Relaxed crystal structures

Ba2TiO3(TeO3) (R3m), relaxed in r2SCAN:
{"group": "R3m", "cell": {"a": 5.909, "c": 15.042}, "sites": [["Ba", "3a", 0, 0, 0.24], ["Ba", "3a", 0, 0, 0.7477], ["Te", "3a", 0, 0, -0.0021], ["Ti", "3a", 0, 0, 0.4952], ["O", "9b", 0.164, 0.836, 0.0648], ["O", "9b", 0.8221, 0.1779, 0.8854]]}

BaPbTi2O6 (I4mm), no spin, relaxed in r2SCAN:
{"group": "I4mm", "cell": {"a": 5.549, "c": 8.461}, "sites": [["Ba", "2a", 0, 0, 0], ["Pb", "2a", 0, 0, 0.4657], ["Ti", "4b", 0, 0.5, 0.2415], ["O", "4b", 0, 0.5, 0.0317], ["O", "8c", 0.2446, 0.2446, 0.276]]}
